Relaxed surfaces of TlNi2O4 (Fd-3m)

Miller indices refer to the conventional cell with roughly a = 8.6 Å. A slab's termination, or an adsorbate's site, needn't be the most stable one. Unless it was free, the lattice is the bulk crystal's, which may come from another functional.

A (100) slab (24 Ni, 48 O and 12 Tl atoms), relaxed in r2SCAN with the first 28 atoms held:
84
Lattice="6.0876 0 0 0 12.1793 0 0 0 26.3354" pbc="T T F"
Tl 3.044 1.478 11.505
Tl 3.044 7.568 11.505
O 1.292 4.625 12.346
O 4.796 4.625 12.346
O 1.292 10.715 12.346
O 4.796 10.715 12.346
Ni 0 3.042 12.552
Ni 0 6.086 12.55
Ni 0 9.132 12.552
Ni 0 12.176 12.55
O 1.289 1.46 12.759
O 4.799 1.46 12.759
O 1.289 7.549 12.759
O 4.799 7.549 12.759
Tl 3.044 4.611 13.595
Tl 3.044 10.7 13.595
O 0 0.177 14.576
O 0 2.748 14.582
O 0 6.267 14.576
O 0 8.838 14.582
Ni 1.523 1.52 14.705
Ni 4.564 1.52 14.705
Ni 1.523 7.609 14.705
Ni 4.564 7.609 14.705
O 3.044 0.287 14.824
O 3.044 2.863 14.83
O 3.044 6.377 14.824
O 3.044 8.953 14.83
Tl 0 4.336 6.882
Tl 0 10.426 6.882
O 1.862 1.619 8.149
O 4.226 1.619 8.149
O 1.862 7.709 8.149
O 4.226 7.709 8.149
Ni 3.044 0.023 8.405
Ni 3.044 3.054 8.423
Ni 3.044 6.113 8.405
Ni 3.044 9.144 8.423
O 1.754 4.472 8.498
O 4.334 4.472 8.498
O 1.754 10.562 8.498
O 4.334 10.562 8.498
Tl 0 1.591 9.206
Tl 0 7.681 9.206
O 3.044 3.25 10.384
Ni 1.506 4.57 10.413
Ni 4.582 4.57 10.413
O 3.044 5.745 10.355
O 3.044 9.34 10.384
Ni 1.506 10.66 10.413
Ni 4.582 10.66 10.413
O 3.044 11.835 10.355
O 0 3.364 10.518
O 0 5.962 10.514
O 0 9.453 10.518
O 0 12.051 10.514
Tl 0 4.516 15.731
Tl 0 10.606 15.731
O 1.763 1.645 16.696
O 4.325 1.645 16.696
O 1.763 7.734 16.696
O 4.325 7.734 16.696
Ni 3.044 3.047 16.771
O 1.826 4.479 16.814
O 4.261 4.479 16.814
Ni 3.044 9.136 16.771
O 1.826 10.568 16.814
O 4.261 10.568 16.814
Ni 3.044 0.045 16.851
Ni 3.044 6.135 16.851
Tl 0 1.543 18.115
Tl 0 7.632 18.115
O 3.044 3.271 18.652
O 3.044 9.36 18.652
Ni 1.56 4.524 18.765
Ni 4.527 4.524 18.765
O 3.044 5.71 18.779
Ni 1.56 10.614 18.765
Ni 4.527 10.614 18.765
O 3.044 11.8 18.779
O 0 5.682 18.852
O 0 11.772 18.852
O 0 3.421 19.012
O 0 9.511 19.012

A (100) slab (24 Ni, 48 O and 12 Tl atoms), relaxed in r2SCAN with the first 28 atoms held:
84
Lattice="6.0876 0 0 0 12.1793 0 0 0 26.4752" pbc="T T F"
O 1.292 4.625 11.505
O 4.796 4.625 11.505
O 1.292 10.715 11.505
O 4.796 10.715 11.505
Ni 0 3.042 11.711
Ni 0 6.086 11.709
Ni 0 9.132 11.711
Ni 0 12.176 11.709
O 1.289 1.46 11.918
O 4.799 1.46 11.918
O 1.289 7.549 11.918
O 4.799 7.549 11.918
Tl 3.044 4.611 12.754
Tl 3.044 10.7 12.754
O 0 0.177 13.736
O 0 2.748 13.741
O 0 6.267 13.736
O 0 8.838 13.741
Ni 1.523 1.52 13.864
Ni 4.564 1.52 13.864
Ni 1.523 7.609 13.864
Ni 4.564 7.609 13.864
O 3.044 0.287 13.983
O 3.044 2.863 13.989
O 3.044 6.377 13.983
O 3.044 8.953 13.989
Tl 0 4.521 14.97
Tl 0 10.61 14.97
O 1.917 1.535 7.453
O 4.171 1.535 7.453
O 1.917 7.625 7.453
O 4.171 7.625 7.453
Ni 3.044 3.074 7.675
Ni 3.044 6.062 7.657
Ni 3.044 9.164 7.675
Ni 3.044 12.152 7.657
O 1.809 4.554 7.756
O 4.279 4.554 7.756
O 1.809 10.643 7.756
O 4.279 10.643 7.756
Tl 0 1.561 8.293
Tl 0 7.651 8.293
O 3.044 3.319 9.64
Ni 1.507 4.582 9.608
Ni 4.58 4.582 9.608
O 3.044 5.781 9.613
O 3.044 9.409 9.64
Ni 1.507 10.672 9.608
Ni 4.58 10.672 9.608
O 3.044 11.871 9.613
O 0 3.324 9.667
O 0 5.9 9.671
O 0 9.413 9.667
O 0 11.99 9.671
Tl 3.044 1.506 10.736
Tl 3.044 7.595 10.736
O 1.753 1.615 15.847
O 4.335 1.615 15.847
O 1.753 7.705 15.847
O 4.335 7.705 15.847
Ni 3.044 0.02 16.028
Ni 3.044 3.031 16.01
Ni 3.044 6.11 16.028
Ni 3.044 9.12 16.01
O 1.806 4.478 16.105
O 4.281 4.478 16.105
O 1.806 10.567 16.105
O 4.281 10.567 16.105
Tl 0 1.577 17.2
Tl 0 7.666 17.2
O 3.044 5.83 18.034
O 3.044 11.919 18.034
O 3.044 3.294 18.064
Ni 1.539 4.565 18.055
Ni 4.549 4.565 18.055
O 3.044 9.384 18.064
Ni 1.539 10.654 18.055
Ni 4.549 10.654 18.055
O 0 5.745 18.166
O 0 11.835 18.166
O 0 3.407 18.316
O 0 9.496 18.316
Tl 3.044 1.51 19.649
Tl 3.044 7.599 19.649

A (311) slab (16 Ni, 32 O and 8 Tl atoms, net moment 2.2 μB), relaxed in r2SCAN with the first 24 atoms held:
56
Lattice="6.0876 0 0 3.0438 10.1001 0 0 0 24.296" pbc="T T F"
O 1.292 0.602 10.285
O 4.796 0.602 10.285
O 3.044 5.728 10.406
O 6.088 5.721 10.677
Tl 3.044 3.622 10.778
Ni 6.088 1.837 11.092
Ni 4.567 6.887 11.095
Ni 7.608 6.887 11.095
Tl 3.044 0.056 11.408
O 3.044 8.051 11.507
O 6.088 8.049 11.781
O 1.289 3.071 11.904
O 4.799 3.071 11.904
Ni 6.088 4.591 12.392
O 4.796 6.111 12.88
O 7.379 6.111 12.88
O 6.088 1.136 13.002
O 3.044 1.13 13.273
Tl 3.044 9.131 13.374
Ni 1.523 2.296 13.69
Ni 4.564 2.296 13.69
Ni 6.088 7.345 13.688
Tl 3.044 5.565 14.004
O 6.088 3.459 14.103
Ni 3.044 4.008 7.572
Tl 6.088 8.173 7.596
O 1.807 5.399 7.737
O 4.28 5.399 7.737
O 3.044 0.352 7.948
O 6.088 0.219 8.04
Ni 1.507 1.331 8.487
Ni 4.58 1.331 8.487
Ni 3.044 6.52 8.63
O 3.044 2.59 8.744
Tl 6.088 4.752 8.739
O 6.088 2.541 8.982
O 4.351 7.656 9.338
O 7.825 7.656 9.338
Ni 3.044 9.195 9.713
O 3.044 3.431 14.396
O 4.882 8.759 14.367
O 7.293 8.759 14.367
Ni 3.044 0.001 14.894
O 1.805 1.29 15.406
O 4.282 1.29 15.406
O 6.088 6.724 15.765
O 3.044 6.942 15.754
Tl 6.088 4.539 16.128
Ni 3.044 2.458 16.178
Ni 4.551 8.057 16.176
Ni 7.624 8.057 16.176
O 6.088 9.185 16.527
O 3.044 9.188 16.743
Tl 6.088 1.302 16.853
O 1.525 3.162 17.045
O 4.563 3.162 17.045

A (110) slab (32 Ni, 64 O and 16 Tl atoms), relaxed in r2SCAN:
112
Lattice="10.544 0 0 3.5147 9.946 0 0 0 27.0409" pbc="T T F"
O 4.559 3.833 7.53
O 11.589 8.806 7.53
Ni 3.335 2.543 7.968
Ni 10.364 7.516 7.968
O 1.759 1.354 8.07
O 8.788 6.327 8.07
Tl 6.402 0.805 8.287
Tl 2.887 5.778 8.287
Tl 6.178 4.343 8.709
Tl 13.208 9.316 8.709
O 9.762 1.566 9.077
O 8.18 3.857 9.067
O 6.247 6.539 9.077
O 4.665 8.83 9.067
Ni 2.487 0.124 9.224
Ni 9.516 5.097 9.224
O 3.985 1.251 9.319
Ni 11.383 2.417 9.267
O 11.014 6.224 9.319
Ni 7.869 7.39 9.266
O 2.383 3.469 9.432
O 9.412 8.442 9.432
O 10.304 3.656 10.237
O 6.789 8.629 10.237
Ni 8.78 2.441 10.403
Ni 5.265 7.414 10.403
O 7.305 1.288 10.488
O 3.79 6.261 10.488
O 1.835 1.362 10.663
Ni 3.513 2.48 10.658
O 8.864 6.335 10.663
Ni 10.543 7.453 10.658
O 5.328 3.659 10.805
O 12.358 8.632 10.805
Tl 11.588 4.365 11.831
Tl 8.073 9.338 11.831
Ni 6.237 2.435 11.928
O 7.939 3.296 11.901
Ni 4.506 4.933 11.944
Ni 2.722 7.408 11.928
O 4.424 8.269 11.901
Ni 11.535 9.906 11.944
O 9.426 1.207 11.966
O 4.548 1.555 12.01
O 5.911 6.18 11.966
O 11.577 6.528 12.01
O 3.091 3.668 12.074
O 10.12 8.641 12.074
Tl 0.816 0.42 12.269
Tl 7.845 5.393 12.269
O 7.178 1.231 13.095
O 3.663 6.204 13.095
Ni 8.928 2.445 13.437
O 5.302 3.618 13.449
Ni 5.413 7.418 13.437
O 12.331 8.591 13.449
Ni 3.656 2.445 13.604
O 10.574 3.618 13.592
Ni 10.685 7.418 13.604
O 7.059 8.591 13.592
O 1.906 1.231 13.946
O 8.935 6.204 13.946
Tl 6.088 0.42 14.772
Tl 2.573 5.393 14.772
O 9.82 1.555 15.031
O 8.363 3.668 14.967
O 6.305 6.528 15.031
O 4.848 8.641 14.967
O 4.154 1.207 15.075
Ni 0.965 2.435 15.113
O 2.667 3.296 15.139
Ni 9.778 4.933 15.097
O 11.183 6.18 15.075
Ni 7.994 7.408 15.113
O 9.696 8.269 15.139
Ni 6.263 9.906 15.097
Tl 6.316 4.365 15.21
Tl 13.345 9.338 15.21
O 10.6 3.659 16.236
O 7.086 8.632 16.236
O 7.107 1.362 16.377
Ni 8.785 2.48 16.383
O 3.592 6.335 16.377
Ni 5.271 7.453 16.383
O 2.033 1.288 16.553
Ni 3.508 2.441 16.638
O 9.062 6.261 16.553
Ni 10.537 7.414 16.638
O 5.032 3.656 16.804
O 12.061 8.629 16.804
O 7.655 3.469 17.608
O 4.14 8.442 17.608
O 9.257 1.251 17.722
O 5.742 6.224 17.722
Ni 7.759 0.124 17.817
Ni 6.111 2.417 17.774
Ni 4.244 5.097 17.817
Ni 13.141 7.39 17.774
O 4.49 1.566 17.964
O 2.908 3.857 17.974
O 11.519 6.539 17.964
O 9.937 8.83 17.974
Tl 11.45 4.343 18.332
Tl 7.936 9.316 18.332
Tl 1.13 0.805 18.753
Tl 8.159 5.778 18.753
O 7.031 1.354 18.971
O 3.516 6.327 18.971
Ni 8.607 2.543 19.073
Ni 5.092 7.516 19.073
O 9.831 3.833 19.511
O 6.317 8.806 19.511

A (331) slab (24 Ni, 48 O and 12 Tl atoms, net moment 1.5 μB), relaxed in r2SCAN with the first 31 atoms held:
84
Lattice="6.0876 0 0 3.0438 13.2714 0 0 0 26.2271" pbc="T T F"
O 6.088 0.861 10.987
Tl 6.088 6.325 11.125
O 3.044 0.645 11.151
Ni 6.088 11.871 11.334
Tl 3.044 4.149 11.547
O 6.088 9.827 11.515
O 3.044 9.612 11.684
O 1.289 2.925 11.817
O 4.799 2.925 11.817
Ni 1.523 1.044 12.323
Ni 4.564 1.044 12.323
Ni 3.044 7.682 12.321
O 4.796 12.435 12.828
O 7.379 12.435 12.828
O 3.044 5.751 12.963
O 6.088 5.535 13.127
Tl 3.044 11.216 13.101
Ni 6.088 3.49 13.31
O 6.088 1.446 13.491
Tl 6.088 9.039 13.522
O 3.044 1.231 13.659
O 4.333 7.815 13.793
O 7.842 7.815 13.793
Ni 1.52 5.935 14.299
Ni 4.567 5.935 14.299
Ni 6.088 12.572 14.297
O 1.292 4.054 14.803
O 4.796 4.054 14.803
O 6.088 10.642 14.938
Tl 3.044 2.835 15.076
O 3.044 10.426 15.102
Tl 5.903 7.721 7.129
O 5.891 4.336 7.447
Ni 5.726 2.378 7.692
O 5.071 0.626 7.803
O 5.079 12.783 8.094
O 4.174 6.431 8.156
O 7.47 6.42 8.37
Ni 1.256 4.618 8.579
Ni 4.427 4.705 8.577
Ni 5.788 11.145 8.686
Tl 3.043 1.185 8.909
O 1.155 2.673 8.908
O 4.417 2.863 9.018
O 5.823 9.266 9.094
O 2.987 9.123 9.237
Tl 3.045 12.643 9.213
Ni 2.892 7.019 9.368
O 2.843 4.939 9.568
O 7.375 11.314 9.83
O 5.908 4.568 9.971
O 4.521 11.242 10.158
Ni 7.579 9.46 10.314
Ni 6.015 2.734 10.405
Ni 4.45 9.414 10.389
O 4.292 7.547 10.759
O 7.82 7.594 10.818
Ni 3.044 8.346 15.259
Tl 6.149 0.582 15.429
O 2.985 6.308 15.47
O 6.083 6.068 15.706
O 7.435 12.682 15.802
O 4.844 12.703 15.89
Ni 7.593 10.85 16.238
Ni 5.984 4.188 16.277
Ni 4.641 10.722 16.359
O 7.661 9.013 16.508
O 5.874 2.287 16.754
O 4.358 8.699 16.838
O 2.842 1.778 16.944
Tl 6.158 7.582 17.262
Ni 6.011 13.167 17.297
O 6.225 11.277 17.486
Tl 2.855 5.534 17.567
O 1.131 4.194 17.678
O 4.506 4.224 17.691
O 3.097 10.819 17.676
Ni 1.312 2.326 17.995
Ni 4.381 2.349 17.987
Ni 2.793 8.922 17.978
O 1.966 7.285 18.496
O 4.18 0.535 18.608
O 1.505 0.563 18.646
Tl 8.946 12.6 18.765

A (311) slab (32 Ni, 64 O and 16 Tl atoms, net moment 4.1 μB), relaxed in r2SCAN:
112
Lattice="10.5488 0 0 -3.5131 11.6573 0 0 0 24.7832" pbc="T T F"
O 5.492 3.083 7.749
Ni 1.14 9.866 7.656
O 4.545 6.372 7.762
O 2.057 11.479 7.844
O -2.57 8.769 7.912
O 2.811 9.07 7.877
Tl 7.645 2.465 7.993
O -0.798 2.947 8.04
Tl 6.002 8.025 8.039
O 10.509 0.05 8.196
O 8.804 5.767 8.301
Ni -2.005 10.545 8.511
Ni 0.668 1.805 8.558
Ni -0.182 4.694 8.606
Ni -1.106 7.607 8.552
Ni 3.533 10.628 8.623
Tl 4.337 1.508 8.667
Ni 5.597 4.873 8.666
Tl 2.723 7.002 8.74
O -0.303 9.457 8.717
O 1.363 3.578 8.828
O 2.316 0.779 8.934
O 0.649 6.477 9.015
O 7.821 0.569 9.214
O 5.111 9.781 9.199
O 6.455 6.432 9.529
O 7.176 3.995 9.562
Ni 6.097 11.398 9.767
Ni 8.015 5.581 9.986
O 0.103 1.279 10.395
O 4.69 4.595 10.423
O -1.597 7.19 10.421
O -2.572 10.608 10.397
O -0.887 4.788 10.466
O 2.864 10.422 10.496
Tl 2.614 3.976 10.558
O 5.256 1.567 10.738
Tl 0.791 9.814 10.68
O 3.619 7.413 10.781
Ni 1.74 0.534 11.056
Ni 6.925 0.504 11.089
Ni 0.129 6.402 11.089
Ni 4.383 9.252 11.093
Ni 6.121 3.446 11.168
Ni 5.337 6.364 11.195
Tl 9.478 2.84 11.322
O 5.124 11.126 11.4
Tl 7.907 8.742 11.499
O 7.033 5.286 11.625
O 2.506 2.127 11.73
O 7.512 2.194 11.749
O 0.971 8.044 11.837
O 5.899 8.191 11.793
O -0.183 11.401 11.771
O 1.782 5.537 11.853
Ni 4.324 1.329 12.368
Ni 2.709 7.144 12.418
O 6.079 0.424 12.947
O 5.251 2.937 12.928
O 1.143 0.289 12.985
O -0.474 6.272 13.031
O 3.711 8.733 13.011
O 4.516 6.358 13.053
O -0.005 3.191 13.151
Tl 6.17 11.397 13.288
O -1.6 9.017 13.382
Tl 8.103 5.637 13.451
Ni 1.697 2.118 13.583
Ni 0.913 5.035 13.61
Ni 6.905 2.074 13.691
Ni 5.3 7.947 13.722
Ni 0.111 7.978 13.694
Ni -0.854 10.889 13.688
O 3.413 1.073 14.011
O 1.786 6.906 14.051
Tl 2.743 10.317 14.107
Tl 4.422 4.5 14.218
O 7.92 3.689 14.31
O 2.337 3.89 14.343
O 0.667 9.731 14.29
O 8.631 1.291 14.357
O 6.925 7.192 14.385
O 6.088 9.53 14.386
Ni 9.569 2.899 14.788
Ni -2.578 8.74 15.013
O 0.582 2.046 15.245
O -0.139 4.485 15.211
O -0.783 7.918 15.576
O -1.583 10.362 15.582
O 6.391 1.999 15.774
O 4.717 7.706 15.862
O 5.668 4.898 15.951
Tl 4.313 1.478 16.051
Ni 1.437 3.606 16.111
Tl 2.701 6.971 16.123
O 3.819 10.678 16.059
Ni 8.138 0.882 16.233
Ni 7.218 3.785 16.172
Ni 6.365 6.675 16.224
Ni -0.005 9.515 16.159
Ni 5.529 9.583 16.28
O 8.787 2.714 16.476
O 7.07 8.432 16.593
Tl 1.035 0.453 16.738
O 7.835 5.534 16.732
Tl -0.61 6.018 16.779
O 0.715 11.07 16.927
O 6.089 11.369 16.864
O 2.487 2.117 17.017
O 1.54 5.394 17.03
O 1.467 8.659 16.954
Ni 2.38 10.269 17.14
